Relaxed crystal structures

SnGe (F-43m), relaxed in r2SCAN+rVV10:
{"group": "F-43m", "cell": {"a": 6.102}, "sites": [["Sn", "4a", 0, 0, 0], ["Ge", "4c", 0.25, 0.25, 0.25]]}

Sm2Cd3Sn3 (Pmmm), relaxed in r2SCAN+rVV10:
{"group": "Pmmm", "cell": {"a": 4.602, "b": 4.729, "c": 8.946}, "sites": [["Sm", "2q", 0, 0, 0.2556], ["Cd", "1e", 0, 0.5, 0], ["Cd", "2t", 0.5, 0.5, 0.2401], ["Sn", "1b", 0.5, 0, 0], ["Sn", "1d", 0.5, 0, 0.5], ["Sn", "1g", 0, 0.5, 0.5]]}

SmCo4Sn6 (I-42m), relaxed in r2SCAN+rVV10:
{"group": "I-42m", "cell": {"a": 6.642, "c": 9.33}, "sites": [["Sm", "2a", 0, 0, 0], ["Co", "8i", 0.1699, 0.1699, 0.4233], ["Sn", "4c", 0, 0.5, 0], ["Sn", "8i", 0.1777, 0.1777, 0.7054]]}

La3CoSn7 (Amm2), relaxed in r2SCAN+rVV10:
{"group": "Amm2", "cell": {"a": 4.589, "b": 4.537, "c": 27.787}, "sites": [["La", "2a", 0, 0, 0], ["La", "2a", 0, 0, 0.3693], ["La", "2b", 0.5, 0, 0.6817], ["Co", "2b", 0.5, 0, 0.5567], ["Sn", "2a", 0, 0, 0.1857], ["Sn", "2a", 0, 0, 0.5933], ["Sn", "2a", 0, 0, 0.7765], ["Sn", "2b", 0.5, 0, 0.0931], ["Sn", "2b", 0.5, 0, 0.2778], ["Sn", "2b", 0.5, 0, 0.467], ["Sn", "2b", 0.5, 0, 0.8997]]}

Nb5CuSn3 (P63/mcm), relaxed in r2SCAN+rVV10:
{"group": "P6_3/mcm", "cell": {"a": 8.241, "c": 5.563}, "sites": [["Nb", "4d", "1/3", "2/3", 0], ["Nb", "6g", 0.2658, 0, 0.25], ["Cu", "2b", 0, 0, 0], ["Sn", "6g", 0.6139, 0, 0.25]]}
